Relaxed structures: P4132 Nb3Al2C(110) on Fm-3m HgF2(110)

1 cell of Nb3Al2C(110) on 3 of HgF2(110), with [001] along [1-1-2]; the film is strained by −4.2% and −4.2% in the plane and +2.7% along its normal. The learned potential PET-MAD placed the film on the substrate, for up to three pairs of terminations. DFT then relaxed up to 6 Å on each side of the interface, with the rest of the substrate held and the rest of the film rigid, and the same atoms of each slab alone.

The interface (24 Al, 12 C, 72 F, 36 Hg and 36 Nb atoms), relaxed in r2SCAN+rVV10:
180
Lattice="3.9174 5.54 0 -7.8347 5.54 0 0 0 51.2" pbc="T T F"
F 0.389 1.44 6.513
F -4.311 4.096 6.521
F -0.393 4.096 6.521
F -3.529 6.98 6.513
F 0.389 6.98 6.513
F -4.31 9.636 6.521
Hg -1.959 2.766 6.633
Hg -5.877 8.306 6.633
Hg -1.959 8.306 6.633
F -1.769 1.333 8.64
F -2.151 4.19 8.646
F 1.766 4.19 8.646
Hg -3.922 5.534 8.568
Hg -0.005 5.534 8.568
Hg 3.913 5.534 8.568
F -5.686 6.873 8.64
F -1.769 6.873 8.64
F -2.151 9.73 8.646
F 0.07 1.396 10.597
Hg -1.957 2.77 10.601
Hg 1.96 2.77 10.601
F -3.988 4.145 10.6
F -0.071 4.145 10.6
F -3.847 6.936 10.597
F 0.07 6.936 10.597
Hg -1.957 8.31 10.601
F -3.988 9.685 10.6
Hg 0 0 12.551
F -1.959 1.385 12.551
F -5.876 4.155 12.551
F -1.959 4.155 12.551
F 1.959 4.155 12.551
Hg -3.917 5.54 12.551
Hg 0 5.54 12.551
F -5.876 6.925 12.551
F -1.959 6.925 12.551
F 0 1.385 14.51
Hg -1.959 2.77 14.51
Hg 1.959 2.77 14.51
F -3.917 4.155 14.51
F 0 4.155 14.51
F -3.917 6.925 14.51
F 0 6.925 14.51
Hg -1.959 8.31 14.51
F -3.917 9.695 14.51
Hg 0 0 16.468
F -1.959 1.385 16.468
F -5.876 4.155 16.468
F -1.959 4.155 16.468
F 1.959 4.155 16.468
Hg -3.917 5.54 16.468
Hg 0 5.54 16.468
F -5.876 6.925 16.468
F -1.959 6.925 16.468
F 0 1.385 18.427
Hg -1.959 2.77 18.427
Hg 1.959 2.77 18.427
F -3.917 4.155 18.427
F 0 4.155 18.427
F -3.917 6.925 18.427
F 0 6.925 18.427
Hg -1.959 8.31 18.427
F -3.917 9.695 18.427
Hg 0 0 20.386
F -1.959 1.385 20.386
F -5.876 4.155 20.386
F -1.959 4.155 20.386
F 1.959 4.155 20.386
Hg -3.917 5.54 20.386
Hg 0 5.54 20.386
F -5.876 6.925 20.386
F -1.959 6.925 20.386
F 0 1.385 22.344
Hg -1.959 2.77 22.344
Hg 1.959 2.77 22.344
F -3.917 4.155 22.344
F 0 4.155 22.344
F -3.917 6.925 22.344
F 0 6.925 22.344
Hg -1.959 8.31 22.344
F -3.917 9.695 22.344
Hg -3.913 5.501 24.247
F -1.894 1.372 24.309
F -1.88 4.203 24.256
F 1.829 4.165 24.272
Hg 3.905 5.544 24.262
Hg 0.015 5.598 24.278
F -1.942 6.887 24.327
F -2.058 9.645 24.41
F -5.774 6.891 24.484
Hg -1.99 2.891 26.153
Hg 1.723 2.879 26.22
F -3.852 4.313 26.208
Hg -1.942 8.284 26.245
F -4.349 9.754 26.28
F 0.001 1.457 26.436
F 0.433 6.841 26.477
F -0.245 4.234 26.589
Hg -7.01 5.259 27.954
F -4.93 7.869 28.331
Hg 0.207 5.69 28.493
Hg -2.47 7.293 28.617
F -4.187 3.199 28.907
F 0.651 2.694 28.98
F -1.833 2.071 29.165
F -2.012 4.508 29.199
F -4.358 5.624 29.202
F 2.618 4.747 29.668
Al -2.95 3.34 30.099
Nb -5.653 7.011 30.053
Al -0.44 2.364 30.266
Nb -5.638 4.279 30.258
Nb -1.101 5.285 31.126
Nb 1.546 5.966 31.122
Al -4.416 9.444 31.066
Al -2.92 7.39 31.291
C -5.544 5.661 31.784
Al 1.031 3.478 32.05
Al -0.466 7.791 32.003
Nb 0.272 0.819 32.319
Nb -3.622 4.849 32.439
Nb -1.687 2.842 32.689
C -1.649 4.934 33.205
C 2.225 6.322 33.195
Nb -4.969 7.224 33.209
Nb -2.347 9.561 33.19
Nb 0.275 5.632 33.749
Nb 2.829 4.452 34.081
Nb -2.293 6.802 34.1
Al -3.975 2.846 34.505
Al 0.585 2.849 34.505
C -3.657 8.389 34.529
Al -4.404 5.246 35.226
Al -6.813 5.988 35.22
Nb -1.679 1.422 35.368
Nb -1.707 4.266 35.353
Nb -4.986 7.921 36.213
Nb -2.319 8.856 36.215
Al 1.025 4.613 36.355
Al -0.491 6.623 36.358
C -1.693 2.846 37.047
Al 3.429 5.01 37.096
Al -2.897 6.228 37.096
Nb 0.269 2.119 37.461
Nb -3.656 3.579 37.459
Nb -5.611 5.62 37.88
Nb -1.06 4.476 38.363
Nb 1.593 6.758 38.362
C -5.616 7.702 38.362
C -1.687 9.079 38.363
Nb -3.652 8.389 38.843
Nb 1.609 4.011 39.271
Nb -1.08 7.226 39.263
Al -0.07 0.069 39.616
Al -3.318 5.628 39.615
C 0.263 5.618 39.674
Al -0.499 2.468 40.361
Al -2.89 3.229 40.357
Nb -5.615 4.225 40.49
Nb -5.606 7.011 40.493
Nb -1.063 5.153 41.347
Nb 1.594 6.08 41.346
Al -2.881 7.387 41.475
Al -4.421 9.387 41.477
Al 1.004 3.463 42.221
C -5.613 5.615 42.24
Al -0.472 7.774 42.22
Nb -3.643 4.899 42.548
Nb 0.254 0.798 42.553
Nb -1.693 2.847 43.061
Nb -4.947 7.292 43.447
Nb -2.362 9.479 43.444
C -1.734 4.94 43.539
C 2.252 6.294 43.538
Nb 0.263 5.61 43.964
Nb 2.836 4.421 44.266
Nb -2.306 6.815 44.273
Al 0.637 2.76 44.66
Al -4.032 2.943 44.661
C -3.656 8.381 44.753

The strained slab of P4132 Nb3Al2C(110) alone (24 Al, 12 C and 36 Nb atoms), relaxed in r2SCAN+rVV10:
72
Lattice="3.9174 5.54 0 -7.8347 5.54 0 0 0 28" pbc="T T F"
Al -0.491 2.393 6.633
Al -2.937 3.202 6.634
Nb -5.761 4.199 6.864
Nb -5.502 6.936 6.864
Nb -1.112 5.168 7.717
Nb 1.6 5.968 7.716
Al -2.911 7.329 7.782
Al -4.435 9.346 7.781
C -5.631 5.567 8.412
Al 0.969 3.404 8.481
Al -0.48 7.731 8.482
Nb 0.207 0.741 8.824
Nb -3.635 4.853 8.825
Nb -1.714 2.798 9.289
C -1.71 4.875 9.778
C 2.199 6.261 9.776
Nb -5.016 7.179 9.773
Nb -2.33 9.496 9.773
Nb 0.245 5.568 10.27
Nb 2.814 4.395 10.666
Nb -2.324 6.74 10.667
Al 0.568 2.808 11.032
Al -0.078 8.327 11.033
C -3.673 8.338 11.078
Al -4.427 5.191 11.775
Al -6.836 5.945 11.775
Nb -1.707 1.373 11.92
Nb -1.72 4.221 11.921
Nb -5.007 7.871 12.767
Nb -2.339 8.805 12.769
Al 1.004 4.562 12.909
Al -0.511 6.572 12.911
C -1.714 2.795 13.601
Al 3.408 4.959 13.65
Al -2.918 6.177 13.65
Nb 0.249 2.068 14.015
Nb -3.676 3.529 14.013
Nb -5.631 5.57 14.434
Nb -1.081 4.425 14.917
Nb 1.572 6.708 14.916
C -5.637 7.651 14.916
C -1.708 9.028 14.917
Nb -3.673 8.339 15.397
Nb 1.589 3.961 15.825
Nb -1.101 7.175 15.816
Al -3.338 5.578 16.169
C 0.242 5.567 16.227
Al 3.826 5.558 16.17
Al -0.52 2.418 16.914
Al -2.911 3.179 16.911
Nb -5.636 4.174 17.044
Nb -5.627 6.961 17.046
Nb -1.084 5.102 17.901
Nb 1.573 6.03 17.9
Al -2.902 7.337 18.029
Al -4.441 9.337 18.031
Al 0.984 3.412 18.774
C -5.634 5.565 18.794
Al -0.493 7.723 18.774
Nb 0.233 0.748 19.107
Nb -3.664 4.849 19.102
Nb -1.714 2.797 19.615
Nb -4.968 7.241 20.001
Nb -2.383 9.429 19.998
C -1.755 4.89 20.093
C 2.232 6.244 20.092
Nb 0.242 5.559 20.518
Nb 2.815 4.37 20.82
Nb -2.327 6.764 20.827
Al 0.616 2.709 21.213
Al -4.053 2.892 21.214
C -3.676 8.33 21.307

The interface (24 Al, 12 C, 72 F, 36 Hg and 36 Nb atoms), relaxed in r2SCAN+rVV10:
180
Lattice="3.9174 5.54 0 -7.8347 5.54 0 0 0 51.2" pbc="T T F"
F 0.389 1.44 6.503
F -4.311 4.096 6.512
F -0.393 4.096 6.512
F -3.529 6.98 6.503
F 0.389 6.98 6.503
F -4.31 9.636 6.512
Hg -1.959 2.766 6.623
Hg -5.877 8.306 6.623
Hg -1.959 8.306 6.623
F -1.769 1.333 8.631
F -2.151 4.19 8.637
F 1.766 4.19 8.637
Hg -3.922 5.534 8.558
Hg -0.005 5.534 8.558
Hg 3.913 5.534 8.558
F -5.686 6.873 8.631
F -1.769 6.873 8.631
F -2.151 9.73 8.637
F 0.07 1.396 10.588
Hg -1.957 2.77 10.592
Hg 1.96 2.77 10.592
F -3.988 4.145 10.59
F -0.071 4.145 10.59
F -3.847 6.936 10.588
F 0.07 6.936 10.588
Hg -1.957 8.31 10.592
F -3.988 9.685 10.59
Hg 0 0 12.541
F -1.959 1.385 12.541
F -5.876 4.155 12.541
F -1.959 4.155 12.541
F 1.959 4.155 12.541
Hg -3.917 5.54 12.541
Hg 0 5.54 12.541
F -5.876 6.925 12.541
F -1.959 6.925 12.541
F 0 1.385 14.5
Hg -1.959 2.77 14.5
Hg 1.959 2.77 14.5
F -3.917 4.155 14.5
F 0 4.155 14.5
F -3.917 6.925 14.5
F 0 6.925 14.5
Hg -1.959 8.31 14.5
F -3.917 9.695 14.5
Hg 0 0 16.459
F -1.959 1.385 16.459
F -5.876 4.155 16.459
F -1.959 4.155 16.459
F 1.959 4.155 16.459
Hg -3.917 5.54 16.459
Hg 0 5.54 16.459
F -5.876 6.925 16.459
F -1.959 6.925 16.459
F 0 1.385 18.418
Hg -1.959 2.77 18.418
Hg 1.959 2.77 18.418
F -3.917 4.155 18.418
F 0 4.155 18.418
F -3.917 6.925 18.418
F 0 6.925 18.418
Hg -1.959 8.31 18.418
F -3.917 9.695 18.418
Hg 0 0 20.376
F -1.959 1.385 20.376
F -5.876 4.155 20.376
F -1.959 4.155 20.376
F 1.959 4.155 20.376
Hg -3.917 5.54 20.376
Hg 0 5.54 20.376
F -5.876 6.925 20.376
F -1.959 6.925 20.376
F 0 1.385 22.335
Hg -1.959 2.77 22.335
Hg 1.959 2.77 22.335
F -3.917 4.155 22.335
F 0 4.155 22.335
F -3.917 6.925 22.335
F 0 6.925 22.335
Hg -1.959 8.31 22.335
F -3.917 9.695 22.335
F -1.737 1.34 24.215
Hg -0.013 5.511 24.245
F -2.02 6.973 24.224
F 1.981 4.146 24.257
F -2.107 4.208 24.314
Hg -3.953 5.62 24.288
F -6.011 6.887 24.256
Hg -3.9 10.998 24.343
F -5.843 4.203 24.666
F 0.24 7.079 25.829
Hg -1.782 2.668 26.107
Hg 1.893 2.786 26.197
F -0.051 4.155 26.242
F -4.199 6.848 26.245
Hg -1.81 8.246 26.302
F 0.164 1.409 26.64
F -4.499 9.989 26.602
F -3.418 4.045 27.088
Hg -2.2 6.013 27.673
F -5.652 5.099 28.264
F 1.035 6.534 28.268
F -1.303 3.149 28.535
Hg 3.532 5.621 28.577
F -3.497 8.479 28.575
Hg -0.413 8.545 29.049
F 0.942 4.199 29.185
F -5.728 7.409 29.175
Al -5.857 5.678 29.86
Al 1.15 5.938 29.865
C -2.376 5.779 29.985
Nb -1.139 4.076 30.204
Nb -3.591 7.522 30.224
Nb 1.55 3.033 30.917
C -0.424 2.471 31.381
Nb -3.63 4.702 31.388
Nb -1.101 6.9 31.373
C -4.316 9.104 31.411
Nb 3.511 5.787 31.547
Nb -2.329 2.328 32.251
Nb -2.408 9.269 32.276
Al 0.809 5.204 32.453
Al -5.549 6.394 32.454
C -0.407 8.568 32.578
Al -1.593 4.801 33.336
Al -3.146 6.797 33.339
Nb 0.235 2.528 33.503
Nb -4.981 9.072 33.517
Nb -4.32 4.441 34.319
Nb -0.424 7.162 34.316
Al -7.036 5.436 34.422
Al 2.288 6.168 34.42
Al -2.039 3.031 35.199
C 1.538 3.029 35.155
Al -2.708 8.57 35.198
Nb 0.199 4.637 35.572
Nb -4.95 6.963 35.57
Nb -2.374 5.801 35.991
Nb 0.215 1.891 36.473
Nb 2.865 4.169 36.474
C -4.339 5.113 36.474
C -0.41 6.489 36.473
Nb -0.416 8.57 36.954
Nb -6.288 5.067 37.374
Nb 1.537 6.531 37.382
Al -1.624 3.637 37.741
Al -3.129 7.962 37.738
C 3.501 5.799 37.79
Al 0.783 4.034 38.483
Al -5.534 7.564 38.48
Nb -3.706 5.333 38.622
Nb -1.046 6.269 38.623
Nb -0.422 1.677 39.462
Nb -4.332 9.924 39.461
Al -3.133 2.654 39.6
Al -1.62 8.947 39.599
Al -5.956 5.809 40.339
C -2.378 5.798 40.303
Al 1.204 5.793 40.341
Nb -1.035 4.196 40.704
Nb -3.716 7.403 40.701
Nb 1.54 3.03 41.099
C -0.41 2.341 41.602
Nb -3.716 4.63 41.597
Nb -1.039 6.967 41.598
C -4.344 9.255 41.599
Nb 3.496 5.798 42.052
Nb -2.356 2.302 42.5
Nb -2.4 9.295 42.502
Al 0.795 5.181 42.885
Al -5.555 6.417 42.883
C -0.419 8.569 42.972
Al -1.634 4.781 43.629
Al -3.129 6.81 43.626
Nb -4.94 8.963 43.65
Nb 0.179 2.638 43.654
Nb -4.251 4.428 44.497
Nb -0.524 7.167 44.493
Al -7.034 5.383 44.697
Al 2.276 6.221 44.696

The strained slab of P4132 Nb3Al2C(110) alone (24 Al, 12 C and 36 Nb atoms), relaxed in r2SCAN+rVV10:
72
Lattice="3.9174 5.54 0 -7.8347 5.54 0 0 0 28" pbc="T T F"
Al -5.95 5.79 6.734
C -2.406 5.831 6.728
Al 1.139 5.87 6.734
Nb -1.059 4.225 7.145
Nb -3.753 7.436 7.145
Nb 1.511 3.06 7.501
C -0.502 2.357 7.853
Nb -3.718 4.71 7.938
Nb -1.093 6.951 7.937
C -4.309 9.304 7.853
Nb 3.47 5.83 8.367
Nb -2.398 2.355 8.868
Nb -2.413 9.306 8.868
Al 0.762 5.222 9.193
Al -5.574 6.438 9.193
C -0.447 8.601 9.2
Al -1.64 4.829 9.947
Al -3.171 6.832 9.947
Nb 0.174 2.609 10.073
Nb -4.986 9.051 10.073
Nb -4.352 4.467 10.939
Nb -0.459 7.194 10.938
Al -7.081 5.456 11.066
Al 2.269 6.205 11.066
C 1.511 3.06 11.737
Al -2.079 3.068 11.818
Al -2.733 8.593 11.816
Nb 0.169 4.667 12.181
Nb -4.98 6.994 12.179
Nb -2.404 5.831 12.6
Nb 0.185 1.921 13.082
Nb 2.835 4.199 13.082
C -4.369 5.143 13.083
C -0.439 6.519 13.082
Nb -0.446 8.601 13.562
Nb -6.317 5.097 13.982
Nb 1.507 6.561 13.991
Al -1.653 3.667 14.35
Al -3.158 7.992 14.346
C 3.471 5.829 14.398
Al 0.753 4.064 15.091
Al -5.564 7.594 15.088
Nb -3.735 5.363 15.23
Nb -1.076 6.299 15.231
Nb -0.452 1.707 16.07
Nb -4.361 9.954 16.07
Al -3.163 2.684 16.209
Al -1.649 8.977 16.207
Al -5.986 5.839 16.947
C -2.408 5.828 16.911
Al 1.174 5.823 16.95
Nb -1.065 4.226 17.312
Nb -3.746 7.433 17.309
Nb 1.51 3.06 17.707
C -0.439 2.371 18.211
Nb -3.746 4.66 18.205
Nb -1.069 6.997 18.207
C -4.373 9.286 18.207
Nb 3.466 5.828 18.66
Nb -2.385 2.332 19.108
Nb -2.429 9.325 19.11
Al 0.765 5.211 19.494
Al -5.585 6.447 19.492
C -0.448 8.599 19.58
Al -1.664 4.811 20.237
Al -3.159 6.84 20.235
Nb 0.149 2.668 20.263
Nb -4.97 8.993 20.258
Nb -4.281 4.458 21.106
Nb -0.553 7.197 21.101
Al -7.064 5.413 21.305
Al 2.247 6.251 21.304

The interface (24 Al, 12 C, 72 F, 36 Hg and 36 Nb atoms), relaxed in r2SCAN+rVV10:
180
Lattice="3.9174 5.54 0 -7.8347 5.54 0 0 0 51.2" pbc="T T F"
F 0.389 1.44 6.601
F -4.311 4.096 6.609
F -0.393 4.096 6.609
F -3.529 6.98 6.601
F 0.389 6.98 6.601
F -4.31 9.636 6.609
Hg -1.959 2.766 6.721
Hg -5.877 8.306 6.721
Hg -1.959 8.306 6.721
F -1.769 1.333 8.729
F -2.151 4.19 8.735
F 1.766 4.19 8.735
Hg -3.922 5.534 8.656
Hg -0.005 5.534 8.656
Hg 3.913 5.534 8.656
F -5.686 6.873 8.729
F -1.769 6.873 8.729
F -2.151 9.73 8.735
F 0.07 1.396 10.685
Hg -1.957 2.77 10.69
Hg 1.96 2.77 10.69
F -3.988 4.145 10.688
F -0.071 4.145 10.688
F -3.847 6.936 10.685
F 0.07 6.936 10.685
Hg -1.957 8.31 10.69
F -3.988 9.685 10.688
Hg 0 0 12.639
F -1.959 1.385 12.639
F -5.876 4.155 12.639
F -1.959 4.155 12.639
F 1.959 4.155 12.639
Hg -3.917 5.54 12.639
Hg 0 5.54 12.639
F -5.876 6.925 12.639
F -1.959 6.925 12.639
F 0 1.385 14.598
Hg -1.959 2.77 14.598
Hg 1.959 2.77 14.598
F -3.917 4.155 14.598
F 0 4.155 14.598
F -3.917 6.925 14.598
F 0 6.925 14.598
Hg -1.959 8.31 14.598
F -3.917 9.695 14.598
Hg 0 0 16.556
F -1.959 1.385 16.556
F -5.876 4.155 16.556
F -1.959 4.155 16.556
F 1.959 4.155 16.556
Hg -3.917 5.54 16.556
Hg 0 5.54 16.556
F -5.876 6.925 16.556
F -1.959 6.925 16.556
F 0 1.385 18.515
Hg -1.959 2.77 18.515
Hg 1.959 2.77 18.515
F -3.917 4.155 18.515
F 0 4.155 18.515
F -3.917 6.925 18.515
F 0 6.925 18.515
Hg -1.959 8.31 18.515
F -3.917 9.695 18.515
Hg 0 0 20.474
F -1.959 1.385 20.474
F -5.876 4.155 20.474
F -1.959 4.155 20.474
F 1.959 4.155 20.474
Hg -3.917 5.54 20.474
Hg 0 5.54 20.474
F -5.876 6.925 20.474
F -1.959 6.925 20.474
F 0 1.385 22.433
Hg -1.959 2.77 22.433
Hg 1.959 2.77 22.433
F -3.917 4.155 22.433
F 0 4.155 22.433
F -3.917 6.925 22.433
F 0 6.925 22.433
Hg -1.959 8.31 22.433
F -3.917 9.695 22.433
Hg -3.939 5.523 24.321
Hg -0.006 0.012 24.39
F -1.908 1.355 24.438
F -1.979 4.152 24.449
F 1.94 4.191 24.419
Hg -0.011 5.539 24.371
F -5.826 6.897 24.402
F -2.091 9.701 24.413
F -1.97 6.892 24.456
F -4.131 4.064 26.246
Hg -1.915 2.704 26.318
Hg 1.957 2.769 26.27
Hg -2.075 8.316 26.294
F 0.098 6.903 26.449
F 0.203 1.4 26.515
F -0.086 4.146 26.491
F -3.872 6.871 26.578
F -4.066 9.615 26.6
Hg -3.104 5.173 27.971
Hg 0.177 5.581 28.414
Hg 2.971 5.704 28.466
F -1.358 7.762 28.581
F 1.785 2.532 29.038
F -0.665 2.949 28.971
F -3.614 8.642 29.348
F -5.58 4.916 29.54
F -2.987 2.353 29.927
Nb -2.235 7.001 30.233
Al 0.522 3.028 30.298
Nb -1.991 4.188 30.322
Al -4.875 7.924 30.423
Al -4.419 5.42 30.832
C 3.688 5.613 30.961
Al 0.14 5.509 31.116
Nb -2.795 9.548 31.291
Nb -1.585 1.555 31.471
Nb -0.218 8.277 31.854
C -2.171 3.466 32.346
Nb 2.41 4.379 32.305
Nb -6.713 6.682 32.322
C -2.182 7.715 32.317
Nb -2.113 5.58 32.809
Nb -0.205 3.491 33.188
Nb -4.083 7.583 33.196
Al -4.859 4.944 33.5
C 1.766 2.767 33.641
Al 0.564 6.145 33.596
Al -0.948 1.008 34.322
Al -3.342 10.064 34.298
Nb -2.787 3.241 34.441
Nb -1.537 7.836 34.482
Nb 1.771 4.178 35.31
Nb -6.073 6.885 35.306
Al -3.371 5.91 35.44
Al -0.949 5.159 35.46
C -0.196 8.308 36.143
Al -0.525 2.76 36.192
Al -3.781 8.318 36.192
Nb -5.454 4.376 36.557
Nb 1.149 6.702 36.555
Nb 3.725 5.539 36.976
Nb -2.788 3.908 37.459
C 1.76 4.851 37.459
C -6.063 6.228 37.458
Nb -1.521 7.17 37.458
Nb 1.765 2.769 37.939
Nb -0.189 4.806 38.358
Nb -4.116 6.27 38.367
Al -0.947 2.16 38.723
Al -3.359 8.916 38.726
C -2.152 5.538 38.775
Al -4.87 3.773 39.467
Al 0.565 7.303 39.465
Nb 2.389 5.069 39.596
Nb -6.696 6.009 39.598
Nb -2.134 4.125 40.453
Nb -2.176 6.952 40.456
Al 0.563 3.152 40.575
Al -4.872 7.926 40.578
C 3.72 5.538 41.253
Al 0.151 5.554 41.349
Al -4.457 5.523 41.351
Nb -1.53 1.612 41.661
Nb -2.778 9.464 41.663
Nb -0.196 8.306 42.052
C -2.17 3.447 42.585
Nb 2.419 4.463 42.637
Nb -6.726 6.609 42.638
C -2.137 7.627 42.59
Nb -2.157 5.535 43.053
Nb -0.175 3.483 43.382
Nb -4.131 7.589 43.384
C 1.764 2.766 43.755
Al -4.797 4.959 43.987
Al 0.483 6.111 43.989
Al -0.94 1.062 44.578
Nb -2.79 3.124 44.577
Nb -1.525 7.95 44.584
Al -3.373 10.013 44.581

The strained slab of P4132 Nb3Al2C(110) alone (24 Al, 12 C and 36 Nb atoms), relaxed in r2SCAN+rVV10:
72
Lattice="3.9174 5.54 0 -7.8347 5.54 0 0 0 28" pbc="T T F"
Al 0.506 3.084 6.832
Al -4.805 7.924 6.832
Nb -2.063 4.121 6.88
Nb -2.236 6.887 6.879
Al -4.454 5.404 7.438
Al 0.155 5.604 7.439
C 3.727 5.504 7.746
Nb -1.517 1.585 8.05
Nb -2.782 9.424 8.05
Nb -0.191 8.274 8.331
Nb 2.335 4.332 8.786
Nb -6.634 6.677 8.786
C -2.151 3.454 8.867
C -2.148 7.554 8.866
Nb -2.15 5.504 9.377
Nb -0.19 3.441 9.747
Nb -4.109 7.568 9.747
Al -4.854 4.909 10.076
Al 0.555 6.1 10.076
C 1.768 2.735 10.184
Al -0.957 0.966 10.866
Al -3.341 10.042 10.866
Nb -2.766 3.177 10.976
Nb -1.534 7.832 10.975
Nb 1.774 4.15 11.85
Nb -6.073 6.86 11.849
Al -0.94 5.131 11.985
Al -3.359 5.878 11.986
Al -0.521 2.726 12.731
Al -3.777 8.284 12.73
C -0.193 8.273 12.682
Nb -5.45 4.341 13.096
Nb 1.153 6.668 13.094
Nb 3.728 5.505 13.515
Nb -2.785 3.873 13.998
C 1.764 4.817 13.998
C -6.059 6.194 13.997
Nb -1.517 7.135 13.997
Nb 1.769 2.735 14.478
Nb -0.185 4.771 14.897
Nb -4.112 6.236 14.906
Al -0.943 2.126 15.261
C -2.148 5.504 15.313
Al -3.355 8.881 15.265
Al -4.866 3.739 16.006
Al 0.569 7.268 16.003
Nb 2.393 5.034 16.134
Nb -6.692 5.974 16.137
Nb -2.13 4.09 16.992
Nb -2.172 6.918 16.994
Al 0.567 3.117 17.114
Al -4.868 7.891 17.116
C 3.724 5.504 17.791
Al -4.454 5.489 17.89
Al 0.155 5.519 17.887
Nb -1.526 1.577 18.2
Nb -2.774 9.429 18.202
Nb -0.192 8.271 18.59
C -2.166 3.413 19.124
C -2.133 7.593 19.129
Nb 2.423 4.428 19.176
Nb -6.722 6.574 19.177
Nb -2.153 5.5 19.591
Nb -0.171 3.449 19.92
Nb -4.127 7.554 19.922
C 1.768 2.732 20.294
Al -4.793 4.925 20.526
Al 0.487 6.076 20.527
Al -0.936 1.028 21.117
Nb -2.787 3.09 21.115
Nb -1.521 7.916 21.123
Al -3.369 9.978 21.12
